Relaxed structures from a DFT study of interstitial H near the interface of nitrided SiO2 on the polar faces of 4H-SiC

They can include metastable forms and reference structures, such as a clean host or a free molecule. Learned potentials proposed many of the starting structures, and made any amorphous part.

A periodic cell (C166H7N26O124Si244, charge -1), relaxed in HSE06:
567
Lattice="10.6704 11.089 0 -11.524 11.089 0 -0.4669 -0.38 26.8402" pbc="T T T"
C -3.519 11.783 0.566
C 7.567 11.802 0.574
C 0.212 7.947 0.706
C 1.623 13.142 0.741
C -9.488 13.156 0.712
C 2.869 18.379 0.713
C -0.212 19.04 0.701
C -0.966 2.946 0.828
C -4.756 6.521 0.771
C 6.382 6.734 0.824
C 3.31 7.294 0.757
C -1.37 14.024 0.827
Si -5.636 15.943 0.79
C 1.221 5.071 0.898
N -2.713 8.788 0.917
N 8.403 8.827 0.931
N -5.681 9.573 0.895
N 5.412 9.598 0.924
N -0.537 10.969 0.931
N 10.559 10.985 0.929
N -6.501 12.485 0.941
N -7.364 15.387 0.932
C 0.797 16.152 0.897
N -1.842 5.828 1.035
N 2.464 10.249 0.978
N -8.634 10.26 0.965
N 4.59 12.478 0.964
N -4.362 14.679 0.965
N 6.674 14.706 1.006
N 3.774 15.379 1.008
N -2.27 16.93 1.04
Si -6.063 7.863 1.306
Si -1.04 9.29 1.325
Si -3.982 10.014 1.28
Si 7.114 10.024 1.297
Si -1.781 12.224 1.335
Si 9.312 12.231 1.336
Si 1.576 19.649 1.346
Si -1.46 20.395 1.327
Si 0.776 3.342 1.44
Si -3.043 7.081 1.424
Si 5.042 7.891 1.383
Si 2.007 8.549 1.369
Si -6.943 10.78 1.383
Si 4.149 10.77 1.408
Si -9.932 11.428 1.38
Si 1.164 11.41 1.395
Si -4.82 13.018 1.368
Si 6.263 13.001 1.384
Si -7.749 13.712 1.363
Si 3.343 13.683 1.397
Si 0.354 14.42 1.449
Si -2.315 4.143 1.462
Si 2.965 5.515 1.458
Si -0.151 6.253 1.494
Si -2.739 15.229 1.455
Si 5.421 15.874 1.467
Si 2.525 16.611 1.458
Si -0.584 17.346 1.496
Si -3.462 18.208 1.46
C -6.097 7.783 3.218
C -0.967 9.245 3.234
C -3.962 10.039 3.205
C 7.138 10.042 3.22
C -1.831 12.228 3.235
C 9.265 12.23 3.237
C -5.653 15.952 3.249
C 1.576 19.596 3.244
C -1.381 20.34 3.237
C 0.754 3.341 3.308
C -2.26 4.096 3.325
C 2.893 5.571 3.319
C -0.113 6.296 3.343
C -3.114 7.064 3.298
C 4.984 7.808 3.268
C 1.994 8.508 3.262
C -6.945 10.748 3.265
C 4.143 10.748 3.29
C -9.931 11.482 3.267
C 1.159 11.474 3.28
C -4.801 12.961 3.251
C 6.291 12.954 3.271
C -7.801 13.701 3.257
C 3.292 13.69 3.289
C 0.33 14.429 3.315
C -2.679 15.188 3.317
C 5.435 15.926 3.329
C 2.464 16.662 3.321
C -0.535 17.388 3.344
C -3.52 18.169 3.321
Si 0.31 1.615 3.897
Si 2.468 3.841 3.919
Si -0.54 4.568 3.937
Si -3.534 5.337 3.94
Si 4.625 6.049 3.889
Si 1.605 6.79 3.925
Si -1.402 7.545 3.921
Si -4.393 8.309 3.874
Si 6.705 8.306 3.89
Si -7.379 9.021 3.874
Si 3.708 9.019 3.906
Si 0.726 9.744 3.896
Si -2.254 10.496 3.861
Si 8.848 10.494 3.866
Si 5.855 11.238 3.905
Si -5.239 11.253 3.886
Si -8.22 11.984 3.895
Si 2.865 11.969 3.919
Si -0.122 12.702 3.902
Si 7.988 13.449 3.909
Si -3.111 13.458 3.896
Si 5.006 14.187 3.92
Si -6.073 14.254 3.851
Si 2.032 14.927 3.934
Si -0.974 15.659 3.936
Si -3.999 16.423 3.897
Si 4.163 17.163 3.924
Si 1.172 17.887 3.924
Si -1.823 18.638 3.933
Si 0.309 20.842 3.887
C 0.306 1.615 5.789
C 2.453 3.842 5.804
C -0.543 4.576 5.815
C -3.535 5.332 5.818
C 4.583 6.075 5.799
C 1.591 6.8 5.814
C -1.407 7.545 5.806
C -4.398 8.291 5.781
C 6.701 8.293 5.794
C -7.38 9.014 5.781
C 3.708 9.019 5.805
C 0.728 9.745 5.791
C -2.257 10.488 5.766
C 8.843 10.488 5.771
C -5.242 11.237 5.787
C 5.853 11.235 5.804
C -8.226 11.975 5.79
C 2.866 11.973 5.809
C -0.122 12.704 5.793
C -3.106 13.449 5.79
C 7.99 13.447 5.8
C -6.085 14.195 5.773
C 5.011 14.19 5.807
C 2.026 14.932 5.815
C -0.967 15.667 5.815
C -3.956 16.425 5.803
C 4.159 17.161 5.809
C 1.169 17.89 5.812
C -1.824 18.638 5.815
C 0.31 20.836 5.784
Si 0.745 3.343 6.411
Si -2.258 4.091 6.413
Si 2.889 5.572 6.413
Si -0.122 6.311 6.415
Si -3.115 7.058 6.425
Si -6.098 7.794 6.422
Si 4.996 7.787 6.422
Si 2.009 8.52 6.435
Si -0.978 9.266 6.418
Si -3.966 10.01 6.407
Si 7.135 10.005 6.418
Si -6.95 10.741 6.41
Si 4.144 10.738 6.429
Si -9.932 11.47 6.398
Si 1.157 11.467 6.408
Si -1.833 12.209 6.396
Si 9.27 12.205 6.401
Si -4.818 12.966 6.404
Si 6.285 12.955 6.428
Si -7.78 13.703 6.4
Si 3.305 13.698 6.423
Si 0.312 14.433 6.416
Si -2.69 15.187 6.402
Si -5.665 15.923 6.403
Si 5.43 15.921 6.43
Si 2.455 16.661 6.423
Si -0.548 17.401 6.418
Si -3.539 18.141 6.419
Si 1.588 19.612 6.427
Si -1.397 20.356 6.42
C -1.404 1.111 8.28
C 0.74 3.344 8.294
C -2.267 4.096 8.286
C -5.246 4.828 8.319
C 2.881 5.569 8.296
C -0.131 6.315 8.293
C -3.114 7.051 8.318
C -6.102 7.784 8.314
C 4.995 7.785 8.317
C -9.087 8.518 8.325
C 2.006 8.517 8.332
C -0.976 9.267 8.312
C -3.968 10.001 8.302
C 7.131 10.002 8.312
C -6.954 10.734 8.309
C 4.143 10.735 8.324
C -9.935 11.461 8.28
C 1.16 11.46 8.288
C -1.831 12.199 8.276
C -4.815 12.96 8.301
C 6.283 12.959 8.317
C -7.785 13.7 8.285
C 3.311 13.7 8.301
C 0.313 14.432 8.298
C -2.693 15.185 8.279
C -5.672 15.917 8.305
C 2.456 16.658 8.302
C -0.555 17.404 8.294
C -3.538 18.141 8.317
C -1.4 20.357 8.313
Si -1 2.844 8.866
Si -3.962 3.599 8.94
Si 1.169 5.103 8.887
Si -1.826 5.811 8.934
Si -4.822 6.553 8.946
Si -2.683 8.779 8.938
Si -5.674 9.502 8.941
Si 5.424 9.499 8.949
Si -8.664 10.242 8.95
Si -11.636 10.99 8.934
Si -0.542 10.99 8.935
Si -3.536 11.727 8.926
Si 7.564 11.724 8.938
Si -6.522 12.464 8.929
Si 4.574 12.462 8.945
Si -9.482 13.175 8.88
Si 1.611 13.173 8.889
Si -1.43 13.934 8.863
Si -4.391 14.69 8.926
Si -7.373 15.423 8.938
Si 0.74 16.191 8.891
Si -2.254 16.899 8.93
Si -5.249 17.639 8.939
Si -3.108 19.866 8.94
Si -7.806 7.286 8.957
Si 3.292 7.284 8.956
Si 0.294 8.027 8.954
Si 2.432 10.241 8.958
Si 3.721 15.423 8.952
Si -0.131 19.117 8.952
C -1.012 2.84 10.714
C 1.166 5.113 10.749
C -9.477 13.16 10.742
C 1.621 13.16 10.749
C -1.438 13.928 10.713
C -3.957 3.603 10.834
C -1.824 5.805 10.835
C -4.821 6.549 10.842
C -2.681 8.783 10.83
C -5.681 9.486 10.841
C 5.415 9.487 10.849
C -11.633 10.996 10.839
C -0.535 10.997 10.84
C -3.534 11.726 10.824
C 7.563 11.727 10.834
C -6.53 12.458 10.825
C 4.568 12.46 10.839
C -4.384 14.691 10.823
C -7.375 15.422 10.849
C 0.741 16.201 10.752
C -2.251 16.893 10.833
C -5.247 17.637 10.837
C -3.108 19.872 10.834
C -7.816 7.274 10.864
C 3.281 7.274 10.863
C 0.279 8.022 10.861
C -8.674 10.232 10.861
C 2.424 10.233 10.868
C 3.722 15.422 10.86
C -0.147 19.11 10.861
Si 0.734 3.339 11.136
Si 0.306 14.427 11.139
Si -1.387 1.149 11.434
Si -2.23 4.068 11.438
Si -3.105 7.053 11.432
Si -3.976 10.004 11.443
Si -6.957 10.728 11.448
Si -1.815 12.237 11.431
Si -4.823 12.966 11.427
Si 6.275 12.967 11.441
Si -7.818 13.694 11.447
Si -2.659 15.156 11.431
Si -3.534 18.139 11.43
Si -5.231 4.827 11.479
Si 2.846 5.544 11.483
Si -0.12 6.28 11.486
Si -6.111 7.756 11.491
Si 4.987 7.753 11.489
Si -9.113 8.499 11.483
Si 1.985 8.498 11.482
Si -0.979 9.285 11.472
Si 7.12 10.003 11.452
Si 4.141 10.73 11.46
Si -9.935 11.487 11.494
Si 1.163 11.488 11.5
Si 3.279 13.694 11.461
Si -5.658 15.914 11.468
Si 2.418 16.634 11.489
Si -0.548 17.368 11.485
Si -1.406 20.373 11.473
C 0.732 3.331 12.86
C 0.305 14.42 12.863
C -1.371 1.174 13.334
C -3.099 7.063 13.297
C -3.986 10.01 13.327
C 7.107 10.012 13.338
C -6.963 10.709 13.336
C 4.135 10.714 13.349
C -1.798 12.263 13.331
C -4.841 12.974 13.295
C 6.256 12.977 13.31
C -3.528 18.148 13.295
C -2.195 4.053 13.358
C -5.193 4.834 13.394
C 2.822 5.503 13.421
C -0.131 6.255 13.441
C -6.131 7.723 13.414
C 4.967 7.72 13.412
C -9.135 8.485 13.37
C 1.966 8.487 13.367
C -0.986 9.317 13.381
C -7.838 13.703 13.354
C 3.259 13.705 13.37
C -2.624 15.139 13.352
C -5.621 15.92 13.383
C 2.395 16.593 13.426
C -0.56 17.341 13.438
C -1.416 20.402 13.384
C -9.938 11.505 13.48
C 1.163 11.51 13.488
Si 0.357 1.843 13.883
Si -2.692 2.36 13.924
Si 2.21 3.737 13.872
Si -0.373 4.385 13.891
Si -3.434 5.337 13.919
Si -7.419 8.983 13.925
Si 3.682 8.983 13.921
Si -2.296 10.557 13.937
Si 8.8 10.556 13.939
Si -5.269 11.248 13.919
Si 5.826 11.253 13.94
Si -0.071 12.932 13.885
Si -3.121 13.446 13.918
Si 1.781 14.827 13.879
Si -0.804 15.472 13.889
Si -3.865 16.421 13.913
Si 4.549 5.957 14.047
Si -1.422 7.589 13.954
Si -4.399 8.268 13.961
Si 6.697 8.265 13.962
Si -8.195 11.977 13.974
Si 2.905 11.98 13.999
Si -6.104 14.214 13.971
Si 4.993 14.219 13.988
Si -1.852 18.671 13.952
Si -6.548 5.962 14.054
Si 1.564 6.734 14.073
Si -10.385 9.743 14.064
Si 0.717 9.747 14.06
Si 1.133 17.82 14.077
C 0.737 3.301 15.173
C 0.304 14.391 15.175
H -4.384 8.271 15.441
H 6.711 8.262 15.443
O -3.146 5.471 15.532
O -7.625 8.937 15.548
O 3.483 8.941 15.543
O -3.582 16.543 15.528
O -2.712 2.188 15.564
O -2.55 10.738 15.573
O 8.547 10.739 15.573
O -7.895 12.05 15.593
O 3.209 12.06 15.622
O -3.145 13.274 15.557
O 4.543 5.656 15.686
N -1.599 7.795 15.668
N -5.226 11.487 15.659
N 5.868 11.503 15.683
N -6.149 14.178 15.731
N 4.942 14.193 15.75
O 4.116 16.759 15.695
N -2.031 18.862 15.666
N 0.735 9.433 15.805
N 0.298 20.51 15.811
N 1.626 6.8 15.852
N 1.191 17.877 15.857
Si -3.613 11.838 16.18
Si 7.49 11.841 16.184
Si -6.475 12.534 16.244
H 0.724 3.272 16.261
Si -8.979 8.428 16.282
Si 2.127 8.441 16.274
Si 4.623 12.556 16.285
H 0.287 14.362 16.263
Si -2.117 6.338 16.427
Si -2.552 17.407 16.425
O -0.748 5.457 16.684
Si -0.618 8.793 16.693
Si -6.521 15.56 16.719
Si 4.581 15.58 16.732
O -1.182 16.53 16.689
Si -1.056 19.856 16.693
Si 0.601 6.266 17.162
Si 0.168 17.337 17.171
O -4.973 5.168 17.704
O 0.019 7.689 17.709
O -5.426 16.245 17.713
O -3.325 17.842 17.747
O -0.41 18.762 17.717
O -2.887 6.776 17.75
O -8.528 8.406 17.811
O 2.584 8.436 17.801
O -1.283 9.726 17.834
O -3.642 11.944 17.761
O 7.484 11.934 17.764
O -6.655 12.539 17.848
O -7.618 14.971 17.803
O 3.498 15.015 17.844
O -1.763 20.761 17.83
O 4.465 12.601 17.901
Si -4.226 6.337 18.526
Si -4.67 17.419 18.523
O 1.139 5.671 18.593
O 0.702 16.724 18.599
O -5.155 7.65 18.711
O 5.934 7.653 18.698
Si -7.561 13.604 18.684
O 0.23 0.637 18.835
Si 3.569 13.669 18.758
O -0.167 11.785 18.89
O -9.052 13.034 18.905
O 2.084 13.083 18.982
Si -1.088 10.491 19.241
Si -1.541 21.532 19.228
Si -8.665 8.825 19.348
Si 2.446 8.866 19.333
O -5.091 10.31 19.304
O 5.997 10.315 19.298
O 2.054 10.432 19.346
Si -3.93 11.448 19.262
Si 7.172 11.434 19.257
O -9.076 10.388 19.362
Si -9.842 11.803 19.551
Si 1.292 11.838 19.596
Si -5.592 8.82 19.745
Si 5.509 8.819 19.74
O -2.55 10.816 19.765
O 8.534 10.779 19.781
O -3.665 5.783 19.929
O -4.112 16.892 19.936
Si 0.647 6.405 19.998
O 1.383 7.871 20.046
O -7.184 8.758 19.978
O 3.917 8.769 19.982
Si 0.225 17.423 20.027
O -0.986 6.194 20.099
O -4.155 12.778 20.141
O 6.967 12.774 20.126
O -6.881 13.733 20.122
O -1.409 17.218 20.122
O 0.971 18.889 20.078
O 4.201 13.86 20.223
O -0.39 9.841 20.591
O -0.827 20.893 20.575
Si -2.3 5.462 20.738
O -2.177 3.831 20.812
Si -2.765 16.575 20.775
O -2.737 14.949 20.93
O 6.195 8.449 21.145
O -10.128 11.945 21.149
O -4.921 8.449 21.155
O 1.037 11.934 21.204
Si -3.184 2.659 21.32
O 1.163 5.74 21.372
Si -3.733 13.745 21.381
O 0.739 16.722 21.399
Si -6.523 13.489 21.669
Si 4.706 13.676 21.744
Si -10.891 10.672 21.833
Si 0.214 10.684 21.867
O -5.156 14.339 21.928
O 6.128 14.442 21.884
O -6.102 11.99 22.144
O -2.53 6.004 22.232
O 7.656 10.319 22.208
O -3.454 10.351 22.166
O 5.024 12.142 22.175
O -2.957 17.23 22.228
O -2.47 1.776 22.476
Si 6.603 9.148 22.526
Si -4.464 9.154 22.516
O -2.977 12.878 22.522
O -7.888 13.772 22.475
O -0.561 0.044 22.793
O -9.821 9.921 22.791
O 1.234 9.885 22.845
O -0.999 11.195 22.778
O 3.569 14.189 22.751
Si 1.226 5.723 22.979
Si -2.569 11.39 23.017
Si 8.548 11.379 23.023
Si 0.848 16.823 23.006
O 1.548 4.177 23.308
O -5.713 9.737 23.347
O 5.333 9.793 23.275
O -3.711 8.075 23.397
Si -3.362 6.521 23.496
O 2.348 6.745 23.527
O 7.235 8.052 23.479
O 1.399 15.408 23.526
Si -3.816 17.614 23.525
O 1.906 17.95 23.461
Si -6.216 11.244 23.581
Si 4.866 11.304 23.552
Si 2.927 3.452 23.697
O -4.713 5.654 23.692
O -5.054 16.61 23.695
O -0.122 6.136 23.758
O -0.53 17.172 23.764
O 3.303 11.269 23.862
O 3.979 4.61 23.974
O -7.765 11.219 23.957
Si 2.754 14.713 24.034
Si -9.072 10.32 24.182
Si 2.085 10.273 24.181
O -2.906 11.052 24.578
O 8.191 11.102 24.591
O -6.53 7.284 24.676
Si -6.342 16.487 24.655
Si -5.821 5.834 24.844
O -2.478 6.47 24.826
O 4.646 6.956 24.802
Si 3.074 7.369 24.822
Si -8.125 7.476 24.801
O 2.727 8.946 24.833
O -5.356 11.941 24.78
O 5.714 11.938 24.797
O 3.753 15.741 24.783
O -2.895 17.579 24.836
O -8.597 8.991 24.938
O -8.982 13.595 24.95
Si -0.976 6.036 25.128
O -10.034 11.184 25.138
O 2.232 13.575 25.057
Si -1.399 17.108 25.132
O -0.105 2.099 25.233
O 1.16 11.141 25.189
O -0.445 13.191 25.242
O -2.84 2.368 25.374
O -3.197 13.408 25.353
O -1.087 4.45 25.489
Si -3.901 11.93 25.532
Si 7.172 11.953 25.539
O -1.513 15.522 25.49
Si 1.388 1.623 25.678
Si 1.033 12.683 25.705
Si -1.373 2.9 25.851
Si -1.751 13.961 25.85
O -6.007 15.627 25.947
O -0.728 18.217 26.148
O -5.009 5.861 26.23
O 2.532 6.703 26.2
O -0.315 7.141 26.151
O 2.125 17.764 26.154
H 0.804 4.7 26.65
H 6.032 6.63 26.614
H 0.374 15.777 26.649
